Relaxed crystal structures

AgCdInSe3 (Cc), relaxed in r2SCAN+rVV10:
{"group": "Cc", "cell": {"a": 7.367, "b": 12.978, "c": 7.372, "beta": 108.27}, "sites": [["Ag", "4a", 0, 0.0857, 0], ["In", "4a", 0.0225, 0.4175, 0.0107], ["Cd", "4a", 0.0047, 0.7499, 0.0004], ["Se", "4a", 0.3828, 0.0799, 0.1345], ["Se", "4a", 0.3868, 0.4167, 0.1263], ["Se", "4a", 0.3833, 0.7554, 0.1239]]}
